Relaxed structures from a DFT study of the aqueous equilibrium [La(H2O)9]³⁺ + SO4²⁻ ⇌ [La(SO4)(H2O)7]⁺ + 2 H2O; ligand, in any protonation state: sulfate

They can include metastable forms and fragments. Learned potentials proposed many of the starting structures.

A dissolved species (12 H, 1 La, 10 O and 1 S atoms, charge +1, singlet), relaxed in B3LYP-D4 in a continuum of water:
24
pbc="F F F"
La 0.202 -0.031 0.518
O -1.897 0.959 -0.297
S -2.547 1.22 -1.64
O -2.694 -0.093 -2.328
O -1.629 2.097 -2.418
O -3.849 1.861 -1.435
O 2.042 1.549 1.504
O -0.241 -2.326 1.693
O -0.629 -1.545 -1.423
O 2.332 -1.175 -0.481
O -0.699 0.719 2.869
O 0.825 1.534 -1.473
H 1.396 1.149 -2.155
H -1.618 0.476 3.07
H 3.108 -1.264 0.095
H 2.815 1.759 0.956
H 0.015 -1.72 -2.127
H 0.169 -2.502 2.556
H -1.406 -1.107 -1.867
H 2.396 1.354 2.386
H 2.221 -2.045 -0.898
H -0.11 -3.136 1.175
H -0.012 1.808 -1.936
H -0.19 0.459 3.654

A dissolved species (10 H, 1 La, 9 O and 1 S atoms, charge +1, singlet), relaxed in B3LYP-D4 in a continuum of water:
21
pbc="F F F"
La -0.246 0 0.17
O 1.819 0.739 1.511
S 2.301 1.863 0.623
O 1.111 2.125 -0.272
O 3.427 1.381 -0.206
O 2.658 3.045 1.402
O 1.832 -0.626 -1.327
O -1.318 1.141 -1.914
O -0.616 -2.361 -0.881
O -2.763 0.285 0.78
O -0.49 -1.109 2.521
H 2.151 -1.538 -1.236
H 2.595 -0.05 -1.091
H -0.702 1.546 -2.546
H -1.954 0.644 -2.453
H -0.29 -2.511 -1.783
H -1.512 -2.735 -0.863
H -3.402 0.502 0.083
H -3.214 -0.349 1.36
H -0.014 -0.686 3.255
H -1.376 -1.304 2.865

A dissolved species (8 H, 1 La, 8 O and 1 S atoms, charge +1, singlet), relaxed in B3LYP-D4 in a continuum of water:
18
pbc="F F F"
La -0.243 0.259 -0.743
O -0.973 -2.066 -1.476
S 0.187 -2.884 -0.949
O 1.234 -1.834 -0.659
O -0.219 -3.528 0.319
O 0.654 -3.851 -1.937
O -1.024 -1.06 1.377
O 1.751 0.865 0.783
O -1.607 1.958 0.647
O 0.404 2.471 -1.974
H 1.058 3.051 -1.552
H 1.632 1.605 1.4
H -1.903 1.732 1.544
H -0.641 -0.785 2.225
H -1.315 2.883 0.692
H -0.809 -2.017 1.279
H -0.298 3.062 -2.293
H 2.112 0.138 1.317

A dissolved species (10 H, 1 La, 9 O and 1 S atoms, charge +1, singlet), relaxed in B3LYP-D4 in a continuum of water:
21
pbc="F F F"
La 0.099 0.069 0.303
O -0.873 2.319 -0.451
S -2.344 2.033 -0.254
O -2.337 0.789 0.606
O -2.957 1.709 -1.561
O -3.021 3.142 0.412
O 1.907 -0.221 2.166
O 1.401 -1.789 -1.003
O 2.13 1.339 -0.737
O -1.191 -0.436 -1.927
O -0.896 -1.756 1.892
H -1.897 0.238 -2.063
H 3.031 1.067 -0.501
H 0.885 -2.536 -1.347
H 2.846 -0.085 1.961
H -0.459 -2.622 1.931
H 1.877 -1.004 2.739
H 2.17 -2.187 -0.563
H 2.127 2.308 -0.676
H -1.843 -1.949 1.808
H -0.654 -0.427 -2.735

A dissolved species (8 H, 1 La, 8 O and 1 S atoms, charge +1, singlet), relaxed in B3LYP-D4 in a continuum of water:
18
pbc="F F F"
La 0.26 0.731 -0.319
O -1.889 1.222 -1.622
S -2.283 -0.189 -1.996
O -1.015 -0.97 -1.735
O -2.694 -0.283 -3.393
O -3.338 -0.656 -1.07
O -1.765 -0.031 1.147
O 0.937 1.004 2.165
O 2.746 1.462 -0.607
O 1.451 -1.544 -0.088
H 0.411 0.552 2.844
H 0.913 -2.344 -0.204
H -1.593 -0.731 1.796
H 3.069 2.211 -0.081
H 3.428 0.776 -0.523
H -2.496 -0.362 0.573
H 1.994 -1.704 0.701
H 1.864 0.858 2.411

A dissolved species (8 H, 1 La, 8 O and 1 S atoms, charge +1, singlet), relaxed in B3LYP-D4 in a continuum of water:
18
pbc="F F F"
La 0.25 0.739 -0.357
O -1.901 1.148 -1.681
S -2.238 -0.279 -2.054
O -0.943 -1.012 -1.777
O -2.629 -0.394 -3.454
O -3.283 -0.782 -1.136
O -1.752 -0.082 1.095
O 0.9 1.084 2.131
O 2.734 1.467 -0.643
O 1.437 -1.5 0.109
H 0.378 0.642 2.82
H 0.91 -2.307 -0.011
H -1.557 -0.773 1.747
H 3.03 2.3 -0.241
H 3.425 0.818 -0.43
H -2.464 -0.444 0.519
H 1.875 -1.599 0.971
H 1.828 0.972 2.392

A dissolved species (14 H, 1 La, 11 O and 1 S atoms, charge +1, singlet), relaxed in B3LYP-D4 in a continuum of water:
27
pbc="F F F"
La 0.204 0.092 -0.311
O -1.043 -1.89 0.529
S -2.105 -2.15 1.571
O -1.572 -1.689 2.884
O -2.424 -3.581 1.605
O -3.303 -1.343 1.206
O 0.081 0.335 2.29
O -0.689 0.905 -2.66
O 2.278 0.881 -1.77
O -2.289 0.824 -0.011
O 0.354 2.68 0.168
O 2.36 -0.977 0.752
O 0.823 -1.915 -1.91
H -0.287 1.173 2.609
H -0.523 -0.376 2.64
H -1.43 1.53 -2.64
H -0.054 1.278 -3.292
H 2.156 1.672 -2.319
H 3.109 1.028 -1.292
H -2.441 1.626 0.511
H -2.785 0.096 0.454
H 0.093 2.982 1.053
H 1.203 3.115 -0.011
H 3.156 -1.017 0.2
H 2.654 -0.616 1.604
H 0.788 -2.799 -1.512
H 1.686 -1.863 -2.349

A dissolved species (12 H, 1 La, 10 O and 1 S atoms, charge +1, singlet), relaxed in B3LYP-D4 in a continuum of water:
24
pbc="F F F"
La 0.26 0.025 -0.106
O -2.198 0.77 -0.561
S -2.005 2.265 -0.539
O -0.505 2.426 -0.641
O -2.687 2.914 -1.657
O -2.456 2.794 0.768
O 2.396 1.533 -0.07
O -0.402 -0.695 -2.539
O 1.486 -1.029 1.963
O -1.268 -1.992 0.581
O 2.089 -1.613 -1.076
O -0.682 1.123 2.126
H -1.354 -0.67 -2.726
H -2.086 -2.108 0.071
H -1.091 0.498 2.743
H 2.769 -1.908 -0.45
H 3.258 1.147 -0.293
H 1.58 -1.995 1.989
H -0.088 -1.543 -2.893
H 1.129 -0.784 2.832
H 2.352 2.371 -0.558
H 1.759 -2.424 -1.495
H -0.869 -2.876 0.633
H -1.389 1.772 1.897

A dissolved species (14 H, 1 La, 11 O and 1 S atoms, charge +1, singlet), relaxed in B3LYP-D4 in a continuum of water:
27
pbc="F F F"
La -0.076 -0.198 -0.552
O 0.069 2.245 0.001
S 0.485 2.918 1.287
O 0.686 4.351 1.059
O 1.758 2.261 1.725
O -0.579 2.666 2.293
O -1.941 0.554 1.184
O -1.538 -2.289 0.055
O -2.188 0.512 -1.952
O 1.529 -2.29 -0.586
O 0.993 -0.38 1.867
O 0.287 -0.872 -3.057
O 2.429 0.731 -0.602
H -2.192 -0.111 1.843
H -1.566 1.312 1.698
H -1.075 -3.051 0.438
H -2.323 -2.16 0.609
H -2.502 -0.083 -2.651
H -2.976 0.733 -1.43
H 1.886 -2.534 0.284
H 1.176 -3.115 -0.956
H 1.363 0.518 2.046
H 0.353 -0.543 2.577
H -0.471 -0.928 -3.659
H 0.837 -1.646 -3.257
H 3.113 0.063 -0.442
H 2.464 1.334 0.174

A dissolved species (14 H, 1 La, 11 O and 1 S atoms, charge +1, singlet), relaxed in B3LYP-D4 in a continuum of water:
27
pbc="F F F"
La -0.021 0.021 -0.077
O -0.157 -2.577 -0.004
S -1.639 -2.762 -0.213
O -2.108 -1.403 -0.67
O -2.279 -3.081 1.085
O -1.91 -3.789 -1.22
O 1.438 0.618 2.059
O 1.58 1.987 -0.854
O -1.398 1.465 -1.805
O 0.521 -0.673 -2.604
O -1.109 2.154 1.08
O -1.353 -0.673 2.153
O 2.415 -1.021 -0.32
H 1.199 1.425 2.54
H 2.399 0.668 1.936
H 1.183 2.62 -1.474
H 1.945 2.53 -0.137
H -1.985 0.953 -2.384
H -1.98 2.089 -1.342
H 0.539 0.064 -3.235
H 1.422 -1.037 -2.616
H -0.598 2.977 1.024
H -1.295 2.034 2.025
H -1.765 -1.559 2.03
H -0.761 -0.764 2.916
H 2.554 -1.825 0.205
H 3.161 -0.442 -0.1

A dissolved species (14 H, 1 La, 11 O and 1 S atoms, charge +1, singlet), relaxed in B3LYP-D4 in a continuum of water:
27
pbc="F F F"
La -0.104 -0.014 0.224
O 1.372 -1.869 -0.845
S 1.118 -1.596 -2.306
O -0.085 -0.687 -2.294
O 0.848 -2.832 -3.041
O 2.272 -0.858 -2.873
O -2.104 0.643 1.866
O 1.855 1.261 -1.095
O 2.054 -0.197 1.767
O -2.22 -1.47 -0.453
O -1.527 1.778 -1.087
O -0.425 -1.973 1.977
O 0.381 2.31 1.404
H -2.808 1.182 1.474
H -2.559 -0.107 2.28
H 2.622 1.456 -0.535
H 2.196 0.667 -1.804
H 2.757 -0.735 1.368
H 2.468 0.661 1.951
H -2.284 -1.503 -1.421
H -3.083 -1.152 -0.145
H -1.243 2.693 -0.934
H -1.501 1.663 -2.051
H 0.402 -2.298 2.367
H -0.864 -2.762 1.62
H -0.398 2.786 1.732
H 0.861 2.952 0.857

A dissolved species (12 H, 1 La, 10 O and 1 S atoms, charge +1, singlet), relaxed in B3LYP-D4 in a continuum of water:
24
pbc="F F F"
La 0.077 0.011 0.207
O -1.076 0.263 -2.107
S -1.924 1.478 -1.825
O -3.316 1.047 -1.559
O -1.33 2.033 -0.552
O -1.852 2.449 -2.916
O 2.005 0.389 -1.53
O 0.045 -2.384 -0.823
O -0.401 -0.394 2.778
O -2.481 -0.603 0.525
O 2.214 -1.101 1.275
O 1.257 2.103 1.254
H 1.836 0.104 -2.442
H 2.905 0.092 -1.326
H -0.374 -2.445 -1.697
H 0.89 -2.854 -0.909
H 0.193 0.01 3.43
H -1.299 -0.189 3.084
H -3.017 -0.151 -0.169
H -2.683 -1.548 0.442
H 2.069 -1.785 1.948
H 2.874 -1.475 0.669
H 1.194 2.929 0.748
H 2.194 2.022 1.496

A dissolved species (14 H, 1 La, 11 O and 1 S atoms, charge +1, singlet), relaxed in B3LYP-D4 in a continuum of water:
27
pbc="F F F"
La 0.086 0.043 0.258
O 0.251 2.999 -3.045
S 0.285 1.622 -2.554
O -0.974 1.269 -1.805
O 1.374 1.425 -1.528
O 0.481 0.65 -3.656
O 0.133 -2.515 1
O -0.79 -0.179 2.769
O 2.59 -0.855 0.35
O 0.364 -1.515 -1.918
O -1.362 2.164 0.943
O -2.393 -0.859 0.024
O 1.605 1.597 1.789
H 0.339 -3.146 0.292
H -0.683 -2.847 1.406
H -1.597 -0.711 2.859
H -0.159 -0.575 3.389
H 2.705 -1.705 -0.105
H 3.226 -0.257 -0.075
H -0.412 -2.078 -2.065
H 0.413 -0.928 -2.71
H -2.024 2.041 1.642
H -1.86 2.443 0.157
H -2.457 -1.824 -0.062
H -2.852 -0.505 -0.755
H 2.496 1.775 1.448
H 1.217 2.471 1.95

A dissolved species (14 H, 1 La, 11 O and 1 S atoms, charge +1, singlet), relaxed in B3LYP-D4 in a continuum of water:
27
pbc="F F F"
La 0.316 0.199 0.402
O -2.021 0.753 -0.33
S -2.836 0.154 -1.45
O -1.952 0.125 -2.66
O -4.03 0.968 -1.694
O -3.187 -1.235 -1.056
O 1.617 2.378 1.117
O -1.353 -1.8 0.937
O 1.645 -1.229 2.148
O 0.182 -1.335 -1.746
O 2.771 -0.118 -0.541
O -0.799 0.907 2.671
O 0.276 1.69 -1.789
H 1.054 1.61 -2.364
H 2.359 -1.793 1.809
H -1.405 0.252 3.052
H 3.39 0.612 -0.381
H 2.082 2.836 0.399
H -0.574 -0.972 -2.27
H -2.071 -1.747 0.257
H -0.048 -2.259 -1.565
H 2.277 2.279 1.823
H 2.832 -0.3 -1.493
H 1.152 -1.784 2.773
H -0.983 -2.692 0.859
H -0.473 1.325 -2.31
H -0.221 1.176 3.402

A dissolved species (10 H, 1 La, 9 O and 1 S atoms, charge +1, singlet), relaxed in B3LYP-D4 in a continuum of water:
21
pbc="F F F"
La 0.396 0.009 0.169
O -0.153 2.521 0.096
S -1.278 2.558 1.104
O -1.146 1.23 1.814
O -2.569 2.594 0.382
O -1.135 3.677 2.03
O 2.299 -1.533 1.056
O 0.39 -1.546 -1.916
O -0.898 -1.881 1.453
O -1.882 0.343 -1.106
O 2.49 1.146 -0.89
H 2.136 -2.474 1.228
H -0.455 -1.718 -2.362
H -2.374 1.103 -0.715
H 2.383 2.063 -1.191
H -1.83 -1.706 1.658
H 3.185 -1.489 0.662
H -0.88 -2.776 1.079
H 2.975 0.694 -1.599
H -2.493 -0.41 -1.083
H 0.84 -2.405 -1.868

A dissolved species (16 H, 1 La, 12 O and 1 S atoms, charge +1, singlet), relaxed in B3LYP-D4 in a continuum of water:
30
pbc="F F F"
La -0.517 -0.175 0.115
O 1.734 0.168 -1.211
S 3.032 0.888 -0.926
O 3.94 0.74 -2.068
O 2.708 2.321 -0.681
O 3.617 0.285 0.305
O -2.742 1.267 -0.036
O -2.415 -1.585 -1.091
O -1.192 -2.208 1.678
O 0.251 2.319 0.382
O 0.626 -2.316 -0.972
O -0.648 0.731 -2.402
O -1.272 0.699 2.522
O 1.511 -0.582 1.735
H -3.113 -1.063 -1.516
H -1.036 0.117 -3.045
H -0.332 2.945 -0.074
H 0.901 -3.007 -0.348
H -2.844 1.78 -0.853
H -1.565 -2.982 1.227
H -1.105 0.094 3.262
H 1.443 -0.089 2.567
H 1.154 2.445 -0.018
H 2.357 -0.277 1.308
H -2.112 -2.208 -1.77
H -2.857 1.908 0.683
H -0.466 -2.556 2.221
H 0.319 0.669 -2.53
H -0.822 1.524 2.764
H 1.446 -1.851 -1.228

A dissolved species (12 H, 1 La, 10 O and 1 S atoms, charge +1, singlet), relaxed in B3LYP-D4 in a continuum of water:
24
pbc="F F F"
La 0.397 -0.203 -0.246
O -1.833 0.427 -1.12
S -3.213 0.65 -0.541
O -4.135 1.045 -1.61
O -3.099 1.719 0.491
O -3.643 -0.625 0.098
O 1.488 -1.236 1.898
O -1.345 -1.847 0.753
O 0.794 0.292 -2.799
O 2.237 -1.85 -1.131
O -0.569 1.6 1.352
O 2.296 1.559 0.089
H 0.242 0.98 -3.203
H -0.503 1.447 2.307
H 0.9 -1.345 2.662
H -1.286 -2.044 1.7
H 2.266 2.101 0.894
H 2.701 -1.669 -1.964
H 3.22 1.271 0.006
H 2.275 -0.785 2.244
H 1.697 0.469 -3.107
H 2.914 -2.184 -0.522
H -2.264 -1.495 0.596
H -1.538 1.722 1.153

A dissolved species (16 H, 1 La, 12 O and 1 S atoms, charge +1, singlet), relaxed in B3LYP-D4 in a continuum of water:
30
pbc="F F F"
La -0.513 -0.175 0.111
O 1.735 0.158 -1.222
S 3.032 0.882 -0.946
O 3.941 0.719 -2.085
O 2.707 2.318 -0.72
O 3.617 0.296 0.293
O -2.755 1.244 -0.088
O -2.399 -1.656 -1.031
O -1.166 -2.191 1.713
O 0.252 2.323 0.355
O 0.65 -2.327 -0.932
O -0.662 0.699 -2.414
O -1.301 0.729 2.495
O 1.507 -0.497 1.753
H -3.124 -1.161 -1.442
H -1.064 0.089 -3.052
H -0.333 2.944 -0.105
H 0.929 -3.005 -0.296
H -2.822 1.778 -0.895
H -1.528 -2.974 1.27
H -1.135 0.134 3.243
H 1.437 0.041 2.557
H 1.153 2.447 -0.05
H 2.357 -0.22 1.314
H -2.095 -2.276 -1.713
H -2.885 1.87 0.642
H -0.441 -2.524 2.266
H 0.302 0.635 -2.56
H -0.863 1.562 2.731
H 1.467 -1.861 -1.195

A dissolved species (14 H, 1 La, 11 O and 1 S atoms, charge +1, singlet), relaxed in B3LYP-D4 in a continuum of water:
27
pbc="F F F"
La 0.212 0.092 -0.309
O -1.021 -1.9 0.535
S -2.078 -2.165 1.579
O -1.549 -1.691 2.889
O -2.381 -3.6 1.622
O -3.286 -1.373 1.211
O 0.043 0.381 2.283
O -0.657 0.972 -2.646
O 2.305 0.87 -1.749
O -2.295 0.778 -0.04
O 0.315 2.697 0.14
O 2.333 -1.003 0.791
O 0.824 -1.914 -1.907
H -0.367 1.208 2.578
H -0.537 -0.348 2.637
H -1.448 1.532 -2.595
H -0.039 1.453 -3.219
H 2.197 1.663 -2.298
H 3.137 1.006 -1.267
H -2.469 1.593 0.455
H -2.785 0.054 0.438
H 0.179 2.992 1.054
H 1.118 3.154 -0.157
H 3.112 -1.164 0.236
H 2.675 -0.613 1.611
H 0.778 -2.802 -1.52
H 1.685 -1.872 -2.352

A dissolved species (14 H, 1 La, 11 O and 1 S atoms, charge +1, singlet), relaxed in B3LYP-D4 in a continuum of water:
27
pbc="F F F"
La 0.216 0.094 -0.309
O -1.036 -1.883 0.536
S -2.093 -2.139 1.584
O -1.554 -1.676 2.894
O -2.411 -3.571 1.623
O -3.293 -1.333 1.222
O 0.092 0.353 2.292
O -0.687 0.91 -2.655
O 2.288 0.897 -1.765
O -2.278 0.824 -0.012
O 0.335 2.692 0.144
O 2.345 -1.015 0.756
O 0.824 -1.913 -1.91
H -0.285 1.189 2.603
H -0.508 -0.361 2.643
H -1.456 1.5 -2.61
H -0.068 1.341 -3.265
H 2.151 1.674 -2.33
H 3.111 1.075 -1.284
H -2.433 1.633 0.499
H -2.776 0.101 0.458
H 0.008 2.991 1.007
H 1.2 3.118 0.037
H 3.094 -1.235 0.181
H 2.734 -0.612 1.548
H 0.808 -2.797 -1.509
H 1.673 -1.857 -2.376

A dissolved species with 12 outer waters (38 H, 1 La, 23 O and 1 S atoms, charge +1, singlet), relaxed in B3LYP-D4 in a continuum of water:
63
pbc="F F F"
La 0.204 -0.244 -0.321
O 1.37 -2.036 -1.908
S 1.481 -1.247 -3.181
O 0.662 -0.009 -2.91
O 0.919 -1.995 -4.316
O 2.886 -0.872 -3.413
O -1.615 -0.026 1.613
O 2.81 0.499 -0.929
O 1.521 0.223 1.956
O -1.59 -2.09 -1.206
O -2.035 0.889 -1.268
O 0.577 -2.482 1.097
O 0.409 2.39 -0.062
H -2.442 -0.45 1.294
H -1.302 -0.527 2.399
H 3.398 0.195 -0.198
H 3.127 0.044 -1.737
H 2.456 -0.067 1.846
H 1.555 1.18 2.199
H -1.716 -2.175 -2.184
H -2.462 -1.822 -0.844
H -2.156 1.837 -1.018
H -2.065 0.838 -2.257
H 0.327 -2.333 2.032
H 0.064 -3.269 0.785
H 0.763 2.649 0.824
H 1.063 2.746 -0.713
O -1.803 0.533 -3.968
H -0.852 0.399 -3.749
H -2.113 -0.385 -4.1
O -2.113 3.445 -0.254
H -1.148 3.249 -0.198
H -2.434 3.202 0.642
O -0.747 3.615 3.949
H -1.474 3.186 3.431
H -0.768 3.189 4.819
O -1.786 -2.311 -3.922
H -0.831 -2.305 -4.172
H -2.157 -3.126 -4.291
O 1.36 2.892 2.444
H 2.108 3.493 2.574
H 0.635 3.193 3.057
O -3.701 -0.794 0.011
H -3.33 -0.053 -0.529
H -4.666 -0.734 -0.044
O -0.842 -4.452 -0.116
H -1.236 -3.676 -0.588
H -1.574 -4.853 0.376
O -2.6 2.438 2.322
H -3.493 2.301 2.673
H -2.257 1.534 2.109
O 2.399 3.047 -1.814
H 3.022 3.712 -1.484
H 2.752 2.179 -1.504
O 3.106 -2.954 0.093
H 2.766 -2.652 -0.775
H 2.284 -2.922 0.633
O 4.014 -0.674 1.213
H 4.91 -0.677 1.579
H 3.84 -1.579 0.839
O -0.092 -1.285 3.507
H 0.616 -0.675 3.187
H -0.003 -1.349 4.469

A dissolved species with 12 outer waters (38 H, 1 La, 23 O and 1 S atoms, charge +1, singlet), relaxed in B3LYP-D4 in a continuum of water:
63
pbc="F F F"
La 0.055 0.102 -0.078
O 1.554 -1.932 -1.287
S 1.401 -1.485 -2.725
O 0.36 -0.406 -2.644
O 0.921 -2.599 -3.556
O 2.666 -0.925 -3.213
O -1.885 0.827 1.585
O 2.266 1.236 -1.226
O 1.933 -0.393 1.746
O -2.071 -0.924 -1.158
O -1.198 2.038 -1.451
O -0.685 -2.062 1.3
O 0.714 2.437 1.082
H -2.547 1.351 1.069
H -2.391 0.059 1.938
H 3.108 1.223 -0.697
H 2.502 0.771 -2.051
H 2.646 -0.919 1.307
H 2.385 0.416 2.081
H -2.012 -1.748 -1.691
H -2.983 -0.868 -0.791
H -0.545 2.77 -1.524
H -1.371 1.743 -2.38
H -0.165 -2.198 2.129
H -0.515 -2.86 0.734
H 0.101 2.758 1.789
H 0.754 3.127 0.386
O 1.016 3.654 -1.365
H 1.632 2.891 -1.481
H 1.426 4.422 -1.788
O -1.464 1.032 -3.997
H -2.292 0.538 -4.097
H -0.803 0.367 -3.693
O 4.58 1.015 0.179
H 4.246 1.373 1.028
H 4.481 0.043 0.254
O -3.181 -1.521 2.192
H -3.339 -1.85 3.089
H -2.319 -1.909 1.895
O -1.061 2.942 3.095
H -1.454 2.103 2.755
H -0.67 2.716 3.952
O 3.1 2.03 2.315
H 3.174 2.438 3.19
H 2.264 2.372 1.91
O -3.55 2.165 -0.107
H -2.754 2.282 -0.683
H -3.867 3.054 0.111
O 0.908 -2.158 3.538
H 1.373 -1.439 3.045
H 0.498 -1.724 4.301
O 3.785 -1.693 0.216
H 4.171 -2.549 0.454
H 3.069 -1.881 -0.441
O -4.554 -0.501 -0.031
H -4.251 -0.838 0.838
H -4.375 0.461 -0.008
O -1.622 -3.237 -2.629
H -0.786 -3.063 -3.12
H -2.242 -3.613 -3.271
O -0.039 -4.043 -0.431
H -0.738 -4 -1.116
H 0.637 -3.417 -0.774

A dissolved species with 12 outer waters (40 H, 1 La, 24 O and 1 S atoms, charge +1, singlet), relaxed in B3LYP-D4 in a continuum of water:
66
pbc="F F F"
La -0.287 0.267 0.674
O 1.963 0.852 -0.465
S 3.295 1.389 -0.013
O 4.224 1.371 -1.158
O 3.102 2.754 0.518
O 3.799 0.491 1.071
O -2.405 1.863 0.672
O -2.268 -1.343 -0.019
O -0.478 -2.064 2.11
O 0.426 2.782 1.256
O 0.742 -1.848 -0.637
O -0.865 0.911 -1.868
O -1.633 0.322 3.02
O 1.527 0.174 2.531
H -3.093 -1.033 0.408
H -1.416 0.178 -2.241
H -0.013 3.505 0.736
H 0.299 -2.645 -0.308
H -2.595 2.346 -0.16
H -1.163 -2.519 1.596
H -1.228 -0.399 3.528
H 1.592 -0.527 3.222
H 1.391 2.886 1.079
H 2.434 0.257 2.152
H -2.414 -1.374 -0.992
H -3.204 1.345 0.894
H 0.315 -2.646 2.075
H -0.048 0.919 -2.425
H -1.345 1.172 3.446
H 1.687 -1.937 -0.337
O 0.505 -1.96 -3.342
H 0.892 -2.765 -3.717
H 0.657 -2.014 -2.365
O -4.033 -0.122 1.746
H -3.321 -0.029 2.419
H -4.866 -0.217 2.231
O 1.522 0.658 -3.193
H 1.324 -0.283 -3.386
H 1.861 0.661 -2.27
O -3.982 -1.284 -4.829
H -4.428 -0.43 -4.945
H -4.705 -1.921 -4.71
O 3.311 -2.086 0.2
H 3.509 -1.215 0.619
H 3.763 -2.022 -0.673
O 1.91 -3.486 2.129
H 2.002 -4.451 2.117
H 2.491 -3.143 1.413
O -0.705 4.771 -0.208
H -1.321 4.306 -0.823
H -1.271 5.344 0.331
O 1.948 -1.837 4.35
H 1.978 -2.538 3.66
H 1.187 -2.066 4.905
O -2.29 3.174 -1.766
H -2.888 3.341 -2.509
H -1.761 2.365 -1.992
O -2.156 -1.312 -2.768
H -2.813 -1.301 -3.504
H -1.326 -1.695 -3.128
O -0.603 2.689 3.811
H -0.184 2.826 2.926
H -1.236 3.416 3.908
O 4.464 -1.234 -2.194
H 3.815 -1.297 -2.911
H 4.412 -0.296 -1.897

A dissolved species with 12 outer waters (40 H, 1 La, 24 O and 1 S atoms, charge +1, singlet), relaxed in B3LYP-D4 in a continuum of water:
66
pbc="F F F"
La -0.518 -0.017 0.048
O 1.753 0.55 -0.866
S 3.025 1.258 -0.549
O 3.815 1.385 -1.789
O 2.697 2.606 0.003
O 3.758 0.468 0.478
O -2.811 1.404 -0.187
O -2.166 -1.655 -1.277
O -1.205 -2.04 1.63
O -0.096 2.631 0.09
O 0.83 -2.161 -0.766
O -0.534 0.719 -2.592
O -1.473 0.692 2.424
O 1.406 0.057 2.034
H -3.104 -1.382 -1.121
H -0.972 0.045 -3.158
H -0.559 3.018 -0.677
H 0.358 -2.998 -0.589
H -2.667 1.978 -0.974
H -1.227 -2.886 1.136
H -1.179 0.071 3.107
H 1.421 0.95 2.446
H 0.863 2.79 -0.048
H 2.294 -0.011 1.624
H -2.025 -1.654 -2.252
H -2.934 2.058 0.548
H -0.561 -2.172 2.363
H 0.378 0.788 -2.958
H -1.224 1.586 2.761
H 1.75 -2.252 -0.392
O -0.764 3.227 3.2
H 0.202 3.172 2.996
H -0.827 3.433 4.144
O -1.232 -4.01 -0.315
H -1.67 -4.855 -0.491
H -1.75 -3.31 -0.782
O 3.111 -3.467 2.675
H 2.92 -4.412 2.58
H 2.281 -3.071 3.034
O 3.339 -2.3 0.17
H 3.577 -1.356 0.296
H 3.303 -2.694 1.074
O 2.005 0.674 -3.792
H 2.213 1.101 -4.636
H 2.708 0.956 -3.16
O 0.843 -2.12 3.488
H 1.102 -1.247 3.092
H 0.703 -1.959 4.433
O 1.861 2.736 2.629
H 2.253 2.78 1.723
H 2.574 2.96 3.245
O -1.392 -1.55 -3.893
H -1.773 -1.76 -4.758
H -0.438 -1.833 -3.909
O 1.239 -2.026 -3.525
H 1.587 -1.119 -3.672
H 1.134 -2.09 -2.547
O -1.78 3.042 -2.155
H -1.326 2.253 -2.545
H -2.074 3.595 -2.893
O -3.071 3.434 1.624
H -3.804 3.349 2.253
H -2.262 3.454 2.18
O -4.582 -0.62 -0.571
H -5.22 -0.414 -1.27
H -4.078 0.218 -0.419
